Relaxed structures from a DFT study of Mg on Ir's site at the 1/2⟨110⟩ 60° dislocation in Ir (Fm-3m)

They can include metastable forms and reference structures, such as a clean host or a free molecule. Learned potentials proposed many of the starting structures, and made any amorphous part.

The defect in the dipole's cell (Ir629Mg), relaxed in PBEsol with the first 420 atoms held:
630
Lattice="41.2196 0 -0.6772 1.2199 26.5685 0.7014 0 0 8.1259" pbc="T T T"
Ir 24.336 1.26 -0.314
Ir 35.643 3.057 -0.193
Ir 30.854 3.17 -0.224
Ir 26.027 3.374 -0.24
Ir 32.51 5.323 -0.163
Ir 27.737 5.492 -0.171
Ir 22.82 5.698 -0.175
Ir 40.429 3.069 -0.131
Ir 37.247 5.254 -0.142
Ir 34.148 7.5 -0.118
Ir 38.822 7.468 -0.115
Ir 29.502 7.641 -0.119
Ir 24.94 7.872 -0.109
Ir 20.484 8.04 -0.073
Ir 26.536 10.019 -0.053
Ir 16.011 7.983 0.024
Ir 21.998 10.23 -0.01
Ir 23.564 12.403 0.025
Ir 17.475 10.246 0.074
Ir 19.005 12.484 0.07
Ir 15.953 14.682 0.139
Ir 20.551 14.695 0.09
Ir 22.118 16.889 0.12
Ir 12.946 10.178 0.213
Ir 14.444 12.432 0.158
Ir 11.351 14.57 0.23
Ir 23.715 19.074 0.159
Ir 11.497 7.925 0.259
Ir 9.859 12.287 0.304
Ir 23.893 25.694 0.313
Ir 8.376 9.992 0.387
Ir 5.27 12.09 0.448
Ir 6.76 14.384 0.36
Ir 2.274 7.549 0.544
Ir 6.922 7.704 0.468
Ir 3.773 9.811 0.503
Ir 2.463 0.949 0.604
Ir 3.997 3.19 0.607
Ir 0.762 5.301 0.563
Ir 5.506 5.436 0.586
Ir 7.292 1.122 0.678
Ir 8.803 3.365 0.669
Ir 10.305 5.602 0.677
Ir 12.145 1.304 0.775
Ir 17.028 1.386 0.948
Ir 13.699 3.519 0.879
Ir 21.9 1.357 1.022
Ir 18.641 3.585 1.041
Ir 26.766 1.15 1.052
Ir 33.252 3.097 1.143
Ir 28.447 3.265 1.122
Ir 23.597 3.489 1.104
Ir 15.245 5.711 1.092
Ir 38.034 3.048 1.187
Ir 34.88 5.274 1.2
Ir 39.614 5.263 1.228
Ir 30.131 5.398 1.186
Ir 25.317 5.599 1.183
Ir 20.22 5.746 1.175
Ir 36.484 7.469 1.239
Ir 41.159 7.496 1.235
Ir 31.819 7.558 1.235
Ir 27.206 7.746 1.238
Ir 18.258 8.008 1.315
Ir 22.705 7.995 1.259
Ir 24.265 10.141 1.319
Ir 19.733 10.259 1.379
Ir 25.842 12.299 1.363
Ir 21.284 12.469 1.398
Ir 22.851 14.649 1.43
Ir 5.482 23.209 1.39
Ir 6.988 25.452 1.382
Ir 13.752 7.978 1.495
Ir 15.216 10.219 1.49
Ir 16.726 12.467 1.462
Ir 13.652 14.636 1.533
Ir 18.251 14.704 1.465
Ir 15.171 16.891 1.512
Ir 19.802 16.921 1.481
Ir 12.038 19.034 1.535
Ir 16.707 19.131 1.51
Ir 21.382 19.122 1.511
Ir 8.789 21.141 1.481
Ir 13.537 21.285 1.504
Ir 18.272 21.353 1.531
Ir 10.291 23.387 1.456
Ir 15.081 23.522 1.514
Ir 11.82 25.629 1.454
Ir 12.154 12.372 1.579
Ir 9.054 14.484 1.645
Ir 10.546 16.768 1.584
Ir 7.398 18.868 1.626
Ir 23.007 21.306 1.554
Ir 24.653 23.467 1.613
Ir 19.867 23.557 1.579
Ir 16.652 25.742 1.564
Ir 21.483 25.749 1.647
Ir 9.222 7.81 1.74
Ir 10.664 10.097 1.656
Ir 7.565 12.187 1.735
Ir 5.95 16.577 1.71
Ir 26.309 25.604 1.682
Ir 6.079 9.893 1.807
Ir 4.466 14.286 1.794
Ir 0.049 0.886 1.904
Ir 1.602 3.119 1.934
Ir 3.131 5.362 1.928
Ir 4.603 7.618 1.871
Ir 1.461 9.747 1.895
Ir 2.972 12.011 1.86
Ir 4.875 1.031 1.997
Ir 6.399 3.274 1.99
Ir 7.892 5.521 1.958
Ir 9.719 1.218 2.072
Ir 11.224 3.461 2.081
Ir 14.583 1.353 2.225
Ir 19.468 1.397 2.347
Ir 16.165 3.555 2.34
Ir 12.782 5.647 2.277
Ir 24.336 1.26 2.395
Ir 21.138 3.581 2.435
Ir 35.643 3.057 2.515
Ir 30.854 3.17 2.485
Ir 26.027 3.374 2.469
Ir 32.51 5.323 2.546
Ir 27.737 5.492 2.538
Ir 17.706 5.741 2.507
Ir 22.82 5.698 2.534
Ir 40.429 3.069 2.577
Ir 37.247 5.254 2.567
Ir 34.148 7.5 2.59
Ir 38.822 7.468 2.594
Ir 29.502 7.641 2.589
Ir 24.94 7.872 2.6
Ir 20.484 8.04 2.636
Ir 16.011 7.983 2.732
Ir 26.536 10.019 2.656
Ir 21.998 10.23 2.698
Ir 23.564 12.403 2.733
Ir 4.559 25.355 2.693
Ir 17.475 10.246 2.783
Ir 19.005 12.484 2.778
Ir 15.953 14.682 2.848
Ir 20.551 14.695 2.799
Ir 17.486 16.921 2.847
Ir 22.118 16.889 2.828
Ir 6.395 21.055 2.807
Ir 11.166 21.22 2.848
Ir 7.888 23.301 2.78
Ir 12.688 23.464 2.837
Ir 9.407 25.544 2.772
Ir 12.946 10.178 2.922
Ir 14.444 12.432 2.867
Ir 11.351 14.57 2.938
Ir 12.857 16.839 2.896
Ir 9.711 18.96 2.923
Ir 14.371 19.093 2.871
Ir 19.045 19.142 2.863
Ir 23.715 19.074 2.867
Ir 15.905 21.333 2.87
Ir 20.639 21.343 2.898
Ir 17.475 23.554 2.904
Ir 14.233 25.7 2.857
Ir 11.497 7.925 2.968
Ir 9.859 12.287 3.013
Ir 8.244 16.68 2.993
Ir 22.258 23.529 2.953
Ir 23.893 25.694 3.022
Ir 19.07 25.762 2.969
Ir 8.376 9.992 3.096
Ir 6.76 14.384 3.069
Ir 5.106 18.754 3.079
Ir 6.922 7.704 3.177
Ir 3.773 9.811 3.212
Ir 5.27 12.09 3.156
Ir 2.463 0.949 3.312
Ir 3.997 3.19 3.316
Ir 0.762 5.301 3.272
Ir 5.506 5.436 3.295
Ir 2.274 7.549 3.253
Ir 7.292 1.122 3.386
Ir 8.803 3.365 3.377
Ir 10.305 5.602 3.386
Ir 12.145 1.304 3.484
Ir 13.699 3.519 3.587
Ir 17.028 1.386 3.657
Ir 21.9 1.357 3.731
Ir 18.641 3.585 3.749
Ir 26.766 1.15 3.761
Ir 28.447 3.265 3.831
Ir 23.597 3.489 3.813
Ir 15.245 5.711 3.801
Ir 38.034 3.048 3.895
Ir 33.252 3.097 3.852
Ir 34.88 5.274 3.908
Ir 39.614 5.263 3.937
Ir 30.131 5.398 3.894
Ir 25.317 5.599 3.892
Ir 20.22 5.746 3.883
Ir 36.484 7.469 3.947
Ir 41.159 7.496 3.944
Ir 31.819 7.558 3.943
Ir 27.206 7.746 3.947
Ir 18.258 8.008 4.023
Ir 22.705 7.995 3.968
Ir 24.265 10.141 4.028
Ir 19.733 10.259 4.088
Ir 25.842 12.299 4.071
Ir 21.284 12.469 4.106
Ir 22.851 14.649 4.139
Ir 5.482 23.209 4.098
Ir 6.988 25.452 4.091
Ir 13.752 7.978 4.203
Ir 15.216 10.219 4.199
Ir 16.726 12.467 4.17
Ir 13.652 14.636 4.241
Ir 18.251 14.704 4.174
Ir 15.171 16.891 4.221
Ir 19.802 16.921 4.19
Ir 12.038 19.034 4.244
Ir 16.707 19.132 4.218
Ir 21.382 19.122 4.219
Ir 8.789 21.141 4.19
Ir 13.537 21.285 4.213
Ir 18.272 21.353 4.239
Ir 10.291 23.387 4.164
Ir 15.081 23.522 4.222
Ir 11.82 25.629 4.163
Ir 12.154 12.372 4.288
Ir 10.546 16.768 4.292
Ir 7.398 18.868 4.335
Ir 23.007 21.306 4.263
Ir 24.653 23.467 4.322
Ir 19.867 23.557 4.287
Ir 16.652 25.742 4.273
Ir 9.222 7.81 4.449
Ir 10.664 10.097 4.365
Ir 7.565 12.187 4.444
Ir 9.054 14.484 4.353
Ir 5.95 16.577 4.419
Ir 26.309 25.604 4.39
Ir 21.483 25.749 4.355
Ir 6.079 9.893 4.516
Ir 4.466 14.286 4.503
Ir 0.049 0.886 4.613
Ir 1.602 3.119 4.642
Ir 3.131 5.362 4.637
Ir 4.603 7.618 4.579
Ir 1.461 9.747 4.604
Ir 2.972 12.011 4.569
Ir 4.875 1.031 4.705
Ir 6.399 3.274 4.699
Ir 7.892 5.521 4.667
Ir 9.719 1.218 4.78
Ir 11.224 3.461 4.79
Ir 14.583 1.353 4.933
Ir 16.165 3.555 5.048
Ir 12.782 5.647 4.985
Ir 24.336 1.26 5.103
Ir 19.468 1.397 5.056
Ir 21.138 3.581 5.144
Ir 35.643 3.057 5.224
Ir 30.854 3.17 5.194
Ir 26.027 3.374 5.178
Ir 27.737 5.492 5.246
Ir 17.706 5.741 5.216
Ir 22.82 5.698 5.243
Ir 40.429 3.069 5.286
Ir 32.51 5.323 5.254
Ir 37.247 5.254 5.275
Ir 34.148 7.5 5.299
Ir 38.822 7.468 5.302
Ir 29.502 7.641 5.298
Ir 24.94 7.872 5.308
Ir 20.484 8.04 5.344
Ir 16.011 7.983 5.441
Ir 26.536 10.019 5.365
Ir 21.998 10.23 5.407
Ir 23.564 12.403 5.442
Ir 4.559 25.355 5.402
Ir 17.475 10.246 5.492
Ir 19.005 12.484 5.487
Ir 20.551 14.695 5.508
Ir 22.118 16.889 5.537
Ir 6.395 21.055 5.516
Ir 7.888 23.301 5.489
Ir 12.688 23.464 5.546
Ir 9.407 25.544 5.481
Ir 12.946 10.178 5.63
Ir 14.444 12.432 5.576
Ir 11.351 14.57 5.647
Ir 15.953 14.682 5.556
Ir 12.857 16.839 5.605
Ir 17.486 16.921 5.556
Ir 9.711 18.96 5.631
Ir 14.371 19.093 5.58
Ir 19.045 19.142 5.572
Ir 23.715 19.074 5.576
Ir 11.166 21.22 5.557
Ir 15.905 21.333 5.579
Ir 20.639 21.343 5.607
Ir 17.475 23.554 5.613
Ir 14.233 25.7 5.565
Ir 11.497 7.925 5.676
Ir 9.859 12.287 5.722
Ir 8.244 16.68 5.702
Ir 22.258 23.529 5.662
Ir 23.893 25.694 5.73
Ir 19.07 25.762 5.678
Ir 8.376 9.992 5.804
Ir 6.76 14.384 5.778
Ir 5.106 18.754 5.788
Ir 6.922 7.704 5.885
Ir 3.773 9.811 5.921
Ir 5.27 12.09 5.865
Ir 2.463 0.949 6.021
Ir 3.997 3.19 6.024
Ir 0.762 5.301 5.981
Ir 5.506 5.436 6.003
Ir 2.274 7.549 5.961
Ir 7.292 1.122 6.095
Ir 8.803 3.365 6.086
Ir 10.305 5.602 6.094
Ir 12.145 1.304 6.192
Ir 13.699 3.519 6.296
Ir 17.028 1.386 6.366
Ir 21.9 1.357 6.439
Ir 26.766 1.15 6.47
Ir 28.447 3.265 6.539
Ir 23.597 3.489 6.521
Ir 18.641 3.585 6.458
Ir 15.245 5.711 6.509
Ir 38.034 3.048 6.604
Ir 33.252 3.097 6.561
Ir 34.88 5.274 6.617
Ir 39.614 5.263 6.645
Ir 30.131 5.398 6.603
Ir 25.317 5.599 6.6
Ir 20.22 5.746 6.592
Ir 36.484 7.469 6.656
Ir 41.159 7.496 6.652
Ir 31.819 7.558 6.652
Ir 27.206 7.746 6.655
Ir 18.258 8.008 6.732
Ir 22.705 7.995 6.677
Ir 24.265 10.141 6.737
Ir 19.733 10.259 6.796
Ir 25.842 12.299 6.78
Ir 21.284 12.469 6.815
Ir 22.851 14.649 6.848
Ir 5.482 23.209 6.807
Ir 6.988 25.452 6.799
Ir 13.752 7.978 6.912
Ir 15.216 10.219 6.908
Ir 16.726 12.467 6.879
Ir 18.251 14.704 6.882
Ir 15.171 16.891 6.929
Ir 19.802 16.921 6.899
Ir 16.707 19.132 6.927
Ir 21.382 19.122 6.928
Ir 8.789 21.141 6.899
Ir 13.537 21.285 6.922
Ir 18.272 21.353 6.948
Ir 10.291 23.387 6.873
Ir 15.081 23.522 6.931
Ir 11.82 25.629 6.871
Ir 12.154 12.372 6.997
Ir 13.652 14.636 6.95
Ir 10.546 16.768 7.001
Ir 7.398 18.868 7.043
Ir 12.038 19.034 6.952
Ir 23.007 21.306 6.971
Ir 24.653 23.467 7.03
Ir 19.867 23.557 6.996
Ir 16.652 25.742 6.982
Ir 10.664 10.097 7.074
Ir 9.054 14.484 7.062
Ir 5.95 16.577 7.128
Ir 26.309 25.604 7.099
Ir 21.483 25.749 7.064
Ir 9.222 7.81 7.158
Ir 6.079 9.893 7.224
Ir 7.565 12.187 7.153
Ir 4.466 14.286 7.211
Ir 0.049 0.886 7.322
Ir 3.131 5.362 7.346
Ir 4.603 7.618 7.288
Ir 1.461 9.747 7.313
Ir 2.972 12.011 7.277
Ir 4.875 1.031 7.414
Ir 1.602 3.119 7.351
Ir 6.399 3.274 7.407
Ir 7.892 5.521 7.376
Ir 9.719 1.218 7.489
Ir 11.224 3.461 7.498
Ir 14.583 1.353 7.642
Ir 12.782 5.647 7.694
Ir 19.468 1.397 7.765
Ir 16.165 3.555 7.757
Ir 21.138 3.581 7.852
Ir 17.706 5.741 7.925
Ir 4.559 25.355 8.11
Ir 6.395 21.055 8.225
Ir 7.888 23.301 8.198
Ir 9.407 25.544 8.19
Ir 12.857 16.839 8.313
Ir 17.486 16.921 8.265
Ir 9.711 18.96 8.34
Ir 14.371 19.093 8.289
Ir 19.045 19.142 8.28
Ir 11.166 21.22 8.266
Ir 15.905 21.333 8.287
Ir 20.639 21.343 8.316
Ir 12.688 23.464 8.254
Ir 17.475 23.554 8.321
Ir 14.233 25.7 8.274
Ir 8.244 16.68 8.411
Ir 22.258 23.529 8.371
Ir 19.07 25.762 8.387
Ir 5.106 18.754 8.497
Ir 34.021 0.875 -0.26
Ir 29.191 1.038 -0.292
Ir 38.851 0.857 -0.19
Ir 35.734 9.694 -0.085
Ir 40.365 9.703 -0.111
Ir 31.113 9.807 -0.073
Ir 37.292 11.901 -0.063
Ir 38.818 14.139 -0.053
Ir 40.332 16.383 -0.074
Ir 41.8 18.628 -0.052
Ir 32.692 11.977 -0.035
Ir 28.117 12.18 -0.007
Ir 34.264 14.158 0.001
Ir 29.705 14.348 0.035
Ir 35.815 16.357 0.026
Ir 25.145 14.57 0.064
Ir 31.288 16.505 0.083
Ir 26.726 16.739 0.108
Ir 32.876 18.631 0.128
Ir 37.28 18.599 0.099
Ir 28.337 18.901 0.161
Ir 35.259 20.899 0.198
Ir 30.19 21.043 0.213
Ir 25.384 21.24 0.206
Ir 40.242 20.883 0.267
Ir 36.855 23.035 0.347
Ir 31.91 23.147 0.292
Ir 27.059 23.378 0.269
Ir 28.735 25.495 0.339
Ir 3.661 16.478 0.445
Ir 38.471 25.221 0.429
Ir 33.599 25.28 0.371
Ir 2.17 14.212 0.515
Ir 41.782 23.074 0.468
Ir 0.67 11.953 0.552
Ir 36.435 0.85 1.121
Ir 31.61 0.94 1.076
Ir 33.421 9.736 1.276
Ir 38.051 9.681 1.259
Ir 28.818 9.905 1.289
Ir 34.99 11.929 1.308
Ir 39.589 11.917 1.264
Ir 30.402 12.077 1.334
Ir 36.542 14.128 1.332
Ir 41.101 14.163 1.254
Ir 38.06 16.376 1.338
Ir 3.973 20.984 1.345
Ir 2.134 25.278 1.273
Ir 31.978 14.218 1.374
Ir 27.429 14.467 1.405
Ir 33.55 16.374 1.411
Ir 39.527 18.635 1.403
Ir 29.016 16.63 1.45
Ir 24.427 16.828 1.469
Mg 35.058 18.647 1.489
Ir 30.633 18.781 1.504
Ir 26.036 19 1.513
Ir 32.702 20.912 1.567
Ir 37.751 20.86 1.585
Ir 27.775 21.151 1.565
Ir 29.476 23.269 1.632
Ir 34.366 23.037 1.66
Ir 39.323 23.041 1.74
Ir 36.032 25.225 1.748
Ir 31.164 25.381 1.705
Ir 40.913 25.242 1.848
Ir 1.38 16.411 1.886
Ir 2.834 18.653 1.854
Ir 34.021 0.875 2.449
Ir 29.192 1.039 2.417
Ir 1.478 20.937 2.428
Ir 38.853 0.858 2.52
Ir 35.734 9.694 2.623
Ir 40.366 9.703 2.598
Ir 31.113 9.807 2.636
Ir 37.292 11.899 2.641
Ir 40.331 16.382 2.632
Ir 41.801 18.625 2.648
Ir 32.691 11.975 2.677
Ir 28.117 12.179 2.701
Ir 38.819 14.139 2.654
Ir 34.264 14.158 2.71
Ir 29.706 14.348 2.745
Ir 35.809 16.355 2.732
Ir 3.048 23.115 2.667
Ir 25.144 14.57 2.772
Ir 31.288 16.505 2.787
Ir 26.726 16.739 2.816
Ir 37.28 18.594 2.801
Ir 32.859 18.634 2.868
Ir 28.338 18.9 2.863
Ir 30.191 21.042 2.919
Ir 25.384 21.24 2.915
Ir 35.286 20.911 2.971
Ir 40.246 20.884 2.984
Ir 31.91 23.149 2.992
Ir 27.059 23.378 2.978
Ir 28.735 25.495 3.048
Ir 36.869 23.039 3.054
Ir 38.476 25.225 3.138
Ir 33.6 25.281 3.074
Ir 2.17 14.211 3.224
Ir 3.662 16.477 3.154
Ir 41.784 23.073 3.178
Ir 0.67 11.954 3.261
Ir 36.434 0.849 3.83
Ir 31.609 0.943 3.785
Ir 33.421 9.735 3.984
Ir 38.05 9.685 3.969
Ir 28.818 9.904 3.998
Ir 34.99 11.917 4.015
Ir 39.59 11.916 3.972
Ir 30.399 12.07 4.043
Ir 36.545 14.119 4.041
Ir 41.101 14.164 3.961
Ir 38.072 16.363 4.047
Ir 2.134 25.278 3.982
Ir 31.984 14.234 4.081
Ir 27.429 14.464 4.113
Ir 33.558 16.407 4.113
Ir 39.543 18.617 4.097
Ir 3.972 20.984 4.055
Ir 29.011 16.626 4.158
Ir 24.427 16.828 4.177
Ir 35.069 18.576 4.223
Ir 30.605 18.776 4.213
Ir 26.039 19.001 4.223
Ir 32.663 20.938 4.276
Ir 37.774 20.864 4.293
Ir 27.774 21.15 4.273
Ir 29.478 23.27 4.34
Ir 39.32 23.046 4.45
Ir 34.345 23.059 4.372
Ir 31.165 25.382 4.412
Ir 36.032 25.224 4.455
Ir 1.381 16.411 4.593
Ir 2.834 18.653 4.562
Ir 40.912 25.242 4.556
Ir 29.192 1.037 5.126
Ir 1.482 20.935 5.137
Ir 34.019 0.876 5.157
Ir 38.85 0.856 5.228
Ir 35.735 9.69 5.332
Ir 40.366 9.705 5.306
Ir 31.113 9.807 5.344
Ir 40.335 16.376 5.341
Ir 37.287 11.916 5.351
Ir 32.692 11.981 5.384
Ir 28.117 12.181 5.41
Ir 38.824 14.136 5.362
Ir 34.263 14.153 5.419
Ir 35.82 16.344 5.443
Ir 41.779 18.631 5.37
Ir 3.047 23.115 5.375
Ir 29.708 14.348 5.453
Ir 25.145 14.571 5.481
Ir 31.285 16.504 5.498
Ir 26.726 16.742 5.525
Ir 37.302 18.589 5.508
Ir 32.847 18.65 5.558
Ir 28.357 18.902 5.576
Ir 35.216 20.872 5.648
Ir 30.191 21.045 5.629
Ir 25.386 21.241 5.624
Ir 40.235 20.887 5.688
Ir 31.901 23.153 5.705
Ir 27.06 23.379 5.687
Ir 36.837 23.026 5.76
Ir 38.467 25.218 5.847
Ir 33.601 25.275 5.784
Ir 28.734 25.495 5.756
Ir 2.17 14.212 5.933
Ir 3.66 16.477 5.863
Ir 41.786 23.072 5.887
Ir 0.669 11.954 5.97
Ir 36.434 0.849 6.539
Ir 31.609 0.943 6.494
Ir 33.42 9.735 6.693
Ir 38.05 9.685 6.675
Ir 28.818 9.905 6.706
Ir 34.99 11.918 6.726
Ir 39.589 11.916 6.682
Ir 36.545 14.116 6.745
Ir 41.101 14.162 6.673
Ir 2.133 25.278 6.69
Ir 30.399 12.07 6.75
Ir 31.983 14.234 6.793
Ir 27.429 14.465 6.822
Ir 33.555 16.406 6.839
Ir 38.075 16.363 6.753
Ir 39.542 18.624 6.818
Ir 3.971 20.984 6.762
Ir 29.01 16.626 6.869
Ir 24.427 16.828 6.886
Ir 35.078 18.551 6.851
Ir 30.61 18.779 6.932
Ir 26.038 19 6.93
Ir 32.659 20.936 6.986
Ir 37.766 20.866 7.006
Ir 27.776 21.151 6.982
Ir 29.479 23.27 7.049
Ir 34.344 23.063 7.081
Ir 31.166 25.381 7.123
Ir 39.322 23.044 7.157
Ir 36.031 25.223 7.164
Ir 1.381 16.412 7.302
Ir 2.834 18.653 7.266
Ir 40.912 25.242 7.265
Ir 1.488 20.937 7.848
Ir 3.05 23.116 8.085
